Relaxed point defects in Ba3Se2Au2 (P-3m1)

Each is one defect in a periodic cell, named by the atoms that it adds and removes. Nearby atoms may have rearranged, and its site needn't be the most stable one. Unless it was free, the lattice is the bulk crystal's, which may come from another functional.

Ba in place of one Au atom (Au13Ba22Se14, charge +1), relaxed in r2SCAN:
49
Lattice="2.3036 11.97 0 -9.2145 7.98 0 -2.3036 3.99 13.2193" pbc="T T T"
Ba -2.308 4.001 0.042
Ba -9.224 8.02 0.108
Ba -6.884 11.981 0.051
Se -2.412 14.656 1.848
Se -6.848 6.637 1.876
Se -2.316 6.674 1.918
Se -0.023 10.591 1.889
Se -4.48 10.688 1.9
Se -6.949 14.666 1.905
Se -9.217 10.479 2.662
Ba -6.416 9.153 3.833
Ba -0.506 13.104 3.803
Ba -4.603 5.292 3.906
Ba -0.033 5.556 3.888
Ba -4.713 13.353 3.928
Ba -6.869 17.33 3.898
Ba -2.207 9.273 3.964
Au -2.339 6.597 5.985
Ba -9.247 9.959 6.04
Au -4.394 10.742 5.961
Au 0.158 10.708 5.964
Au -7.014 14.593 6.014
Au -2.433 14.716 5.977
Au -4.676 18.683 5.967
Au -4.653 5.383 7.215
Au -6.476 9.198 7.196
Au -2.249 9.274 7.236
Au -9.219 13.073 7.206
Au -0.472 13.137 7.223
Au -4.65 13.331 7.216
Au -6.912 17.263 7.21
Ba -2.323 6.648 9.273
Ba -4.485 10.696 9.296
Ba -6.936 14.611 9.275
Ba -2.363 14.755 9.312
Ba -9.211 18.575 9.292
Ba -4.617 18.592 9.287
Ba -9.183 10.69 9.614
Se -4.615 13.334 11.216
Se -6.83 9.306 11.262
Se -2.28 9.257 11.332
Se -9.249 13.344 11.342
Se -6.948 17.267 11.267
Se -2.255 17.356 11.331
Se -9.256 21.358 11.263
Ba -4.599 15.976 13.13
Ba -6.857 11.99 13.175
Ba -2.316 11.984 13.153
Ba -6.944 19.97 13.153

Ba in place of one Au atom (Au13Ba22Se14, charge +3), relaxed in r2SCAN:
49
Lattice="2.3036 11.97 0 -9.2145 7.98 0 -2.3036 3.99 13.2193" pbc="T T T"
Ba -2.307 3.988 0.044
Ba -6.906 11.981 0.042
Ba -6.916 19.948 0.059
Se -6.855 6.611 1.871
Se -2.351 6.699 1.893
Se -0.015 10.558 1.905
Se -4.544 10.664 1.913
Se -2.364 14.6 1.893
Se -6.892 14.702 1.885
Se -9.216 10.636 2.685
Ba -0.004 5.764 3.78
Ba -6.531 9.094 3.8
Ba -0.375 13.057 3.798
Ba -4.584 5.25 3.869
Ba -2.308 9.304 3.91
Ba -4.677 13.319 3.889
Ba -6.858 17.35 3.882
Au -2.36 6.629 5.985
Au 0.021 10.569 5.998
Ba -9.242 10.677 5.999
Au -4.577 10.673 5.99
Au -6.893 14.649 5.985
Au -2.282 14.654 5.992
Au -4.602 18.598 5.994
Au -4.639 5.349 7.203
Au -6.778 9.24 7.195
Au -2.3 9.283 7.204
Au -0.142 13.174 7.198
Au -4.576 13.333 7.183
Au -9.235 13.526 7.188
Au -6.908 17.281 7.212
Ba -2.366 6.656 9.34
Ba -4.54 10.663 9.303
Ba -6.885 14.625 9.306
Ba -2.298 14.703 9.306
Ba -9.207 18.555 9.335
Ba -4.629 18.57 9.333
Ba -9.175 10.651 9.611
Se -6.83 9.28 11.242
Se -4.589 13.313 11.177
Se -9.226 21.317 11.238
Se -2.302 9.261 11.299
Se -9.257 13.347 11.296
Se -6.945 17.247 11.261
Se -2.278 17.312 11.314
Ba -6.877 11.993 13.145
Ba -2.311 11.978 13.126
Ba -4.609 15.937 13.147
Ba -6.9 19.938 13.16

Ba in place of one Au atom (Au13Ba22Se14, charge +2, atomic moments summing to 0.3 μB), relaxed in r2SCAN:
49
Lattice="2.3036 11.97 0 -9.2145 7.98 0 -2.3036 3.99 13.2193" pbc="T T T"
Ba -2.311 4.003 0.04
Ba -6.878 11.986 0.045
Ba -9.22 8.017 0.103
Se -6.847 6.637 1.878
Se -2.312 6.667 1.926
Se -0.023 10.593 1.89
Se -4.476 10.691 1.903
Se -6.948 14.67 1.914
Se -2.418 14.658 1.853
Se -9.224 10.472 2.709
Ba -6.42 9.152 3.809
Ba -0.516 13.102 3.788
Ba -4.602 5.292 3.888
Ba -0.02 5.551 3.878
Ba -2.213 9.267 3.937
Ba -4.714 13.352 3.914
Ba -6.876 17.338 3.887
Au -2.317 6.591 5.997
Ba -9.249 9.85 6.047
Au -4.399 10.733 5.972
Au 0.113 10.683 5.976
Au -6.998 14.624 6.022
Au -2.44 14.733 5.978
Au -4.671 18.685 5.971
Au -4.669 5.401 7.201
Au -6.479 9.212 7.21
Au -2.224 9.273 7.221
Au -9.231 13.053 7.171
Au -0.478 13.148 7.218
Au -4.637 13.336 7.214
Au -6.915 17.294 7.218
Ba -2.323 6.648 9.291
Ba -4.483 10.697 9.319
Ba -6.936 14.616 9.279
Ba -2.356 14.761 9.326
Ba -9.213 18.584 9.326
Ba -4.615 18.6 9.317
Ba -9.181 10.692 9.611
Se -4.613 13.338 11.205
Se -6.831 9.308 11.261
Se -2.279 9.256 11.323
Se -9.245 13.351 11.321
Se -0.041 13.38 11.256
Se -6.946 17.264 11.261
Se -2.253 17.358 11.321
Ba -4.598 15.976 13.127
Ba -6.852 11.992 13.172
Ba -2.318 11.985 13.155
Ba -6.947 19.969 13.155

Au in place of one Ba atom (Au15Ba20Se14, charge -1), relaxed in r2SCAN:
49
Lattice="2.3036 11.97 0 -9.2145 7.98 0 -2.3036 3.99 13.2193" pbc="T T T"
Ba -0.042 7.944 0.038
Se 0.026 2.632 1.851
Se -6.92 6.614 1.984
Se -2.358 6.635 2.022
Se -4.564 10.646 1.966
Se -0.006 10.619 1.981
Se -6.877 14.649 2.006
Se -2.327 14.627 1.976
Ba 0.004 5.301 3.864
Ba -6.892 9.303 3.867
Ba 0.007 13.302 3.865
Ba -4.624 5.298 3.977
Ba -2.305 9.299 3.997
Ba -4.604 13.28 3.972
Ba -6.925 17.306 3.979
Au -9.198 10.631 5.71
Au -2.217 6.594 6.045
Au -4.65 10.591 6.01
Au -0.018 10.737 6.035
Au -6.953 14.586 6.021
Au -2.223 14.58 6.034
Au -4.618 18.698 6
Au -9.205 13.151 7.222
Au -4.634 5.352 7.25
Au -2.311 9.3 7.298
Au -7.051 9.433 7.263
Au -4.581 13.305 7.261
Au 0.159 13.428 7.262
Au -6.947 17.278 7.26
Au -9.2 10.701 8.46
Ba -2.236 6.554 9.326
Ba -4.711 10.629 9.321
Ba -6.946 14.53 9.313
Ba -2.201 14.625 9.321
Ba -9.178 18.715 9.322
Ba -4.664 18.723 9.295
Se -2.301 9.307 11.231
Se -6.891 17.279 11.234
Se -2.319 17.285 11.232
Se -6.842 9.261 11.348
Se -4.596 13.299 11.271
Se -9.197 13.387 11.343
Se -0.108 13.222 11.364
Ba -11.477 11.924 13.15
Ba -4.588 7.958 13.216
Ba -6.95 11.938 13.177
Ba -9.193 15.995 13.215
Ba -4.599 15.958 13.212
Ba -6.912 19.98 13.167

Au in place of one Ba atom (Au15Ba20Se14, charge -3), relaxed in r2SCAN:
49
Lattice="2.3036 11.97 0 -9.2145 7.98 0 -2.3036 3.99 13.2193" pbc="T T T"
Ba -2.261 3.966 0.003
Ba -0.041 7.945 0.013
Ba -6.9 12.019 0.008
Se 0.024 2.633 1.87
Se 0.005 10.625 1.919
Se -2.303 14.625 1.947
Se -6.909 6.648 1.954
Se -2.326 6.634 1.965
Se -4.586 10.657 1.951
Se -6.901 14.645 1.969
Ba -0.002 5.298 3.937
Ba -6.901 9.314 3.92
Ba 0.009 13.278 3.918
Ba -4.619 5.32 4.002
Ba -2.295 9.302 3.961
Ba -4.581 13.326 3.994
Ba -6.902 17.276 3.977
Au -9.221 10.617 5.809
Au 0.005 10.652 5.935
Au -2.247 6.637 5.967
Au -4.612 10.616 5.969
Au -6.945 14.59 5.964
Au -2.251 14.606 5.973
Au -4.61 18.664 5.977
Au -4.659 5.369 7.306
Au -2.311 9.341 7.273
Au -7.032 9.382 7.284
Au -9.218 13.152 7.303
Au -4.582 13.323 7.304
Au 0.072 13.361 7.279
Au -6.932 17.255 7.293
Au -9.229 10.598 8.558
Ba -2.231 6.564 9.281
Ba -4.739 10.627 9.279
Ba -6.961 14.537 9.296
Ba -2.185 14.627 9.29
Ba -9.164 18.724 9.276
Ba -4.683 18.741 9.302
Se -2.304 9.311 11.205
Se -4.597 13.306 11.267
Se -6.894 17.286 11.272
Se -2.311 17.288 11.254
Se -6.818 9.259 11.401
Se -9.198 13.42 11.373
Se -9.307 21.196 11.384
Ba -11.472 11.932 13.14
Ba -6.943 11.953 13.175
Ba -4.597 15.963 13.213
Ba -6.906 19.985 13.179

Au in place of one Ba atom (Au15Ba20Se14, charge -2, atomic moments summing to 0.4 μB), relaxed in r2SCAN:
49
Lattice="2.3036 11.97 0 -9.2145 7.98 0 -2.3036 3.99 13.2193" pbc="T T T"
Ba -0.04 7.947 0.017
Se 0.022 2.637 1.857
Se -0.001 10.623 1.947
Se -6.912 6.633 1.967
Se -2.339 6.636 1.989
Se -4.574 10.655 1.954
Se -2.314 14.628 1.959
Se -6.894 14.651 1.989
Ba 0 5.3 3.91
Ba -6.897 9.312 3.886
Ba 0.007 13.29 3.892
Ba -4.617 5.308 3.991
Ba -2.299 9.303 3.977
Ba -4.594 13.306 3.984
Ba -6.914 17.293 3.979
Au -9.207 10.62 5.764
Au -2.228 6.617 6.004
Au -4.629 10.601 5.99
Au -0.007 10.692 5.982
Au -6.956 14.587 5.995
Au -2.24 14.59 6.001
Au -4.61 18.681 5.986
Au -4.646 5.361 7.285
Au -2.31 9.321 7.283
Au -7.023 9.394 7.261
Au -9.217 13.125 7.285
Au -4.586 13.314 7.283
Au 0.112 13.401 7.275
Au -6.938 17.266 7.28
Au -9.195 10.602 8.515
Ba -2.233 6.565 9.308
Ba -4.725 10.629 9.305
Ba -6.959 14.536 9.308
Ba -2.198 14.626 9.31
Ba -9.174 18.726 9.302
Ba -4.674 18.734 9.304
Se -2.305 9.312 11.217
Se -2.315 17.288 11.243
Se -4.601 13.307 11.269
Se -6.895 17.286 11.252
Se -6.83 9.262 11.374
Se -0.101 13.224 11.37
Se -9.201 13.408 11.361
Ba -11.474 11.927 13.142
Ba -4.579 7.961 13.213
Ba -6.949 11.947 13.17
Ba -9.2 16.009 13.217
Ba -4.599 15.965 13.208
Ba -6.91 19.987 13.168

Se in place of one Ba atom (Au14Ba20Se15, charge -2), relaxed in r2SCAN:
49
Lattice="2.3036 11.97 0 -9.2145 7.98 0 -2.3036 3.99 13.2193" pbc="T T T"
Ba -2.283 3.989 0.038
Ba -0.037 7.985 0.04
Ba -6.905 12.017 0.003
Ba -2.309 11.99 0.036
Se 0.024 2.663 1.91
Se -6.925 6.673 1.942
Se -6.852 14.674 1.949
Se -2.375 6.699 1.958
Se -4.621 10.656 2.025
Se -0.006 10.675 1.972
Se -2.3 14.631 2.016
Ba -4.623 5.341 3.943
Ba 0.003 5.422 3.874
Ba -6.969 9.342 3.924
Ba -2.33 9.332 3.977
Ba -4.591 13.317 3.977
Ba 0.081 13.348 3.966
Ba -6.906 17.292 3.952
Au -0.029 10.593 5.933
Au -9.144 10.938 5.888
Au -6.839 14.631 5.936
Au -4.598 18.584 5.942
Au -2.395 6.703 5.965
Au -4.689 10.606 6.142
Au -2.257 14.646 6.097
Au -9.237 13.548 7.122
Au -6.89 9.322 7.165
Au -0.101 13.359 7.195
Au -4.663 5.348 7.269
Au -2.341 9.349 7.309
Au -4.546 13.302 7.267
Au -6.925 17.227 7.269
Se -6.954 20.887 8.052
Ba -2.281 6.607 9.304
Ba -6.968 14.568 9.278
Ba -9.145 18.697 9.295
Ba -4.714 18.705 9.313
Ba -4.667 10.648 9.395
Ba -2.257 14.657 9.379
Se -2.31 9.319 11.275
Se -4.63 13.342 11.286
Se -9.226 13.425 11.314
Se -6.893 17.269 11.297
Se -2.335 17.31 11.293
Se -6.787 9.281 11.378
Se -0.145 13.256 11.367
Ba -11.49 11.958 13.143
Ba -6.915 20.021 13.125
Ba -6.981 11.979 13.156

Se in place of one Ba atom (Au14Ba20Se15, charge -4), loosely relaxed in r2SCAN:
49
Lattice="2.3036 11.97 0 -9.2145 7.98 0 -2.3036 3.99 13.2193" pbc="T T T"
Ba -2.229 11.928 0.025
Ba -2.194 3.913 0.112
Ba 0.021 7.905 0.065
Ba -6.869 11.933 0.072
Se -4.544 10.571 1.912
Se 0.071 10.626 1.935
Se -6.827 6.593 1.952
Se -2.269 14.549 1.96
Se -6.886 14.605 2.003
Se -2.238 6.573 2.06
Se -9.102 10.59 2.114
Ba -4.598 13.201 3.942
Ba -4.552 5.165 4.045
Ba -6.785 9.186 4.034
Ba -2.286 9.331 3.969
Ba 0.038 13.297 4.045
Ba -6.854 17.29 3.971
Ba -0.011 5.291 4.29
Au 0.036 10.482 5.943
Au -2.524 6.833 5.98
Au -4.537 10.628 6
Au -2.436 14.475 5.977
Au -6.738 14.659 5.962
Au -4.571 18.512 5.99
Se -1.866 3.805 6.311
Au -9.164 9.645 6.289
Au -9.186 15.752 6.979
Au -6.63 9.115 7.281
Au -0.31 12.914 7.267
Au -4.665 13.252 7.336
Au -6.751 17.243 7.333
Au -4.656 5.315 7.351
Au -2.366 9.356 7.382
Ba -2.217 6.498 9.215
Ba -6.905 14.559 9.324
Ba -2.19 14.579 9.278
Ba -4.615 10.62 9.368
Ba -9.162 18.523 9.352
Ba -4.544 18.675 9.363
Se -2.264 9.204 11.338
Se -9.155 13.332 11.304
Se -4.552 13.29 11.341
Se -6.833 17.227 11.347
Se -2.212 17.246 11.337
Se -6.746 9.212 11.45
Se -9.25 21.172 11.375
Ba -11.408 11.9 13.188
Ba -6.868 11.897 13.207
Ba -6.868 19.936 13.198

Se in place of one Ba atom (Au14Ba20Se15, charge -1, atomic moments summing to 0.5 μB), relaxed in r2SCAN:
49
Lattice="2.3036 11.97 0 -9.2145 7.98 0 -2.3036 3.99 13.2193" pbc="T T T"
Ba -2.271 3.972 0.028
Ba -0.039 7.961 0.03
Ba -2.311 11.984 0.017
Se 0.029 2.668 1.895
Se -6.92 6.657 1.949
Se -6.851 14.666 1.949
Se -2.375 6.684 1.96
Se -0.007 10.645 1.951
Se -2.313 14.634 2.009
Se -4.621 10.65 2.06
Ba -0.003 5.42 3.855
Ba -7.008 9.323 3.892
Ba -2.318 9.324 3.947
Ba -4.594 13.319 3.944
Ba 0.069 13.329 3.886
Ba -6.908 17.296 3.935
Ba -4.628 5.333 3.953
Au -0.02 10.666 5.938
Au -9.233 10.949 5.87
Au -6.811 14.618 5.936
Au -2.404 6.727 5.959
Au -4.618 18.64 5.97
Au -2.115 14.531 6.151
Au -4.845 10.509 6.264
Au -9.238 13.561 7.093
Au -4.672 5.289 7.247
Au -7.128 9.404 7.184
Au -2.377 9.414 7.236
Au -4.496 13.254 7.198
Au 0.159 13.46 7.187
Au -6.931 17.233 7.233
Se -6.928 21.125 8.535
Ba -2.28 6.6 9.287
Ba -6.959 14.551 9.263
Ba -9.137 18.707 9.261
Ba -4.705 18.686 9.302
Ba -4.674 10.645 9.44
Ba -2.225 14.634 9.377
Se -2.3 9.307 11.238
Se -4.624 13.341 11.267
Se -9.218 13.426 11.296
Se -6.893 17.251 11.267
Se -2.329 17.296 11.27
Se -6.766 9.265 11.387
Se -0.159 13.235 11.37
Ba -11.476 11.951 13.125
Ba -6.918 20.012 13.102
Ba -6.986 11.974 13.154
Ba -9.206 16.001 13.204

Se in place of one Ba atom (Au14Ba20Se15, charge -3, atomic moments summing to 0.4 μB), relaxed in r2SCAN:
49
Lattice="2.3036 11.97 0 -9.2145 7.98 0 -2.3036 3.99 13.2193" pbc="T T T"
Ba -2.232 11.913 0.028
Ba -2.198 3.904 0.107
Ba 0.023 7.9 0.065
Ba -6.869 11.93 0.06
Se -4.552 10.554 1.937
Se -6.821 6.58 1.967
Se 0.062 10.619 1.958
Se -2.259 14.53 1.979
Se -6.871 14.595 1.997
Se -2.238 6.568 2.068
Se -9.108 10.578 2.132
Ba -4.593 13.202 3.942
Ba -4.544 5.162 4.023
Ba -6.803 9.19 3.997
Ba -2.279 9.302 3.976
Ba -6.851 17.268 3.957
Ba 0.039 13.288 4.058
Ba -9.167 13.304 4.232
Au 0.034 10.484 5.95
Au -2.477 6.779 6.008
Au -4.565 10.605 5.994
Au -2.441 14.487 5.995
Au -6.72 14.671 5.966
Au -4.546 18.496 5.999
Se -1.79 3.848 6.298
Au -9.151 10.049 6.47
Au -9.174 15.77 6.978
Au -6.74 9.131 7.191
Au -4.656 5.282 7.347
Au -0.306 12.92 7.266
Au -4.668 13.228 7.327
Au -6.761 17.255 7.312
Au -2.398 9.308 7.358
Ba -2.208 6.483 9.248
Ba -6.905 14.548 9.324
Ba -2.197 14.556 9.305
Ba -4.652 10.613 9.355
Ba -9.168 18.516 9.355
Ba -4.555 18.663 9.362
Se -2.279 9.203 11.315
Se -9.154 13.331 11.309
Se -4.554 13.269 11.33
Se -6.825 17.216 11.328
Se -2.221 17.235 11.334
Se -6.742 9.195 11.422
Se -9.252 21.158 11.373
Ba -11.412 11.882 13.19
Ba -6.875 11.882 13.196
Ba -6.863 19.926 13.188

Se in place of one Au atom (Au13Ba21Se15, charge +1), loosely relaxed in r2SCAN:
49
Lattice="2.3036 11.97 0 -9.2145 7.98 0 -2.3036 3.99 13.2193" pbc="T T T"
Ba -6.937 11.995 0.039
Ba -2.341 11.973 0.01
Se -6.898 6.664 1.905
Se -2.277 6.686 1.899
Se -0.015 10.643 1.92
Se -6.915 14.666 1.929
Se -4.659 10.627 2.008
Se -2.31 14.623 1.96
Se -0.024 2.686 2.175
Ba -4.556 5.299 3.872
Ba -0.003 5.441 3.929
Ba -6.918 9.199 3.914
Ba -2.344 9.278 3.912
Ba -0.062 13.202 3.886
Ba -4.63 13.323 3.908
Ba -6.903 17.282 3.912
Au -0.061 10.491 5.888
Au -6.868 14.58 5.947
Au -4.53 18.343 5.911
Au -2.367 6.654 5.97
Au -4.591 10.666 6.064
Au -2.323 14.651 6.078
Au -6.543 9.034 7.041
Se -6.858 20.629 7.011
Au -0.166 13.305 7.056
Au -4.576 5.304 7.242
Au -4.588 13.299 7.211
Au -6.921 17.173 7.229
Au -2.319 9.295 7.256
Au -9.236 13.636 7.255
Ba -9.2 10.842 9.192
Ba -9.148 18.638 9.218
Ba -2.366 6.706 9.338
Ba -4.54 10.673 9.343
Ba -6.896 14.651 9.32
Ba -2.332 14.692 9.339
Ba -4.692 18.6 9.266
Se -6.924 9.359 11.16
Se -9.171 21.366 11.154
Se -2.279 9.345 11.288
Se -4.601 13.328 11.259
Se -9.241 13.381 11.298
Se -6.942 17.297 11.288
Se -2.351 17.327 11.299
Ba -2.314 4.028 13.216
Ba -4.614 8.01 13.217
Ba -6.914 11.994 13.185
Ba -2.266 12.012 13.176
Ba -6.91 19.986 13.166

Se in place of one Au atom (Au13Ba21Se15, charge +3), relaxed in r2SCAN:
49
Lattice="2.3036 11.97 0 -9.2145 7.98 0 -2.3036 3.99 13.2193" pbc="T T T"
Ba -2.363 3.997 0.02
Ba 2.287 11.927 0.015
Se -4.65 10.641 1.934
Se -6.943 14.637 1.903
Se -2.341 14.636 1.939
Se -6.901 6.636 2.036
Se -2.332 6.647 2.023
Se -0.046 10.647 1.959
Se -0.056 2.64 2.097
Ba 0.061 5.379 3.812
Ba -2.331 9.334 3.829
Ba -6.86 9.354 3.817
Ba -6.966 17.29 3.848
Ba -4.591 5.292 3.897
Ba -4.649 13.344 3.891
Ba -0.112 13.25 3.927
Au -6.918 14.703 5.944
Au -2.286 14.716 5.95
Au -0.036 10.501 6.009
Au -4.516 10.752 6
Au -4.589 18.573 6.309
Au -2.149 6.651 6.363
Se -7.255 11.644 6.703
Au -6.952 9.144 6.962
Au -2.446 9.271 7.038
Au -9.357 13.052 6.972
Au -6.905 17.27 7.131
Au -4.551 5.361 7.188
Au -0.288 13.115 7.228
Au -4.501 13.436 7.209
Ba -9.374 10.486 9.154
Ba -6.945 14.529 9.227
Ba -4.704 10.703 9.259
Ba -2.332 14.655 9.335
Ba -9.274 18.546 9.311
Ba -2.391 6.654 9.469
Ba -4.639 18.523 9.451
Se -6.987 9.299 11.132
Se -9.274 13.205 11.142
Se -2.402 9.332 11.218
Se -4.665 13.302 11.228
Se -6.994 17.213 11.21
Se -9.264 21.239 11.248
Se -2.327 17.277 11.324
Ba -6.957 11.947 13.156
Ba -2.356 11.985 13.181
Ba -9.276 15.929 13.186
Ba -4.667 15.947 13.214
Ba -6.95 19.928 13.186

Se in place of one Au atom (Au13Ba21Se15, charge +4, atomic moments summing to 0.5 μB), loosely relaxed in r2SCAN:
49
Lattice="2.3036 11.97 0 -9.2145 7.98 0 -2.3036 3.99 13.2193" pbc="T T T"
Ba -2.363 3.98 0.025
Ba 2.291 11.929 0.011
Se -4.655 10.617 1.935
Se -6.963 14.638 1.904
Se -6.902 6.638 2.036
Se -2.338 6.626 2.014
Se -0.05 10.651 1.951
Se -2.349 14.617 1.996
Se -0.061 2.622 2.131
Ba 0.044 5.378 3.82
Ba -6.853 9.337 3.834
Ba -2.319 9.309 3.804
Ba -4.699 13.307 3.818
Ba -6.973 17.305 3.823
Ba -4.606 5.293 3.857
Ba -0.125 13.232 3.922
Au -6.922 14.771 5.949
Au -0.056 10.518 6.028
Au -4.44 10.717 5.994
Au -2.397 14.731 6.143
Au -4.595 18.628 6.338
Au -2.119 6.586 6.36
Se -7.109 11.729 6.807
Au -6.883 9.201 6.994
Au -2.408 9.209 7.016
Au -9.255 13.104 6.997
Au -4.55 5.391 7.085
Au -4.589 13.392 7.069
Au -6.916 17.335 7.097
Au -0.329 13.135 7.181
Ba -9.357 10.505 9.148
Ba -6.96 14.569 9.244
Ba -4.677 10.654 9.278
Ba -9.285 18.549 9.321
Ba -2.348 14.641 9.39
Ba -2.376 6.641 9.465
Ba -4.661 18.535 9.467
Se -6.984 9.289 11.142
Se -9.267 13.207 11.142
Se -2.394 9.308 11.222
Se -4.674 13.292 11.182
Se -7.004 17.222 11.216
Se -9.264 21.24 11.22
Se -2.337 17.27 11.299
Ba -6.958 11.937 13.145
Ba -2.36 11.975 13.175
Ba -9.284 15.913 13.192
Ba -4.679 15.934 13.211
Ba -6.96 19.931 13.181
